Relaxed crystal structures

AgCuFeO4 (C2/m), relaxed in r2SCAN+U:
{"group": "C2/m", "cell": {"a": 11.459, "b": 5.741, "c": 5.52, "beta": 115.61}, "sites": [["Ag", "4i", 0.4017, 0, 0.6165], ["Cu", "2a", 0, 0, 0], ["Cu", "2c", 0, 0, 0.5], ["Fe", "4e", 0.25, 0.25, 0], ["O", "4i", 0.2444, 0, 0.2155], ["O", "4i", 0.264, 0, 0.7963], ["O", "8j", 0.0395, 0.2082, 0.7851]]}
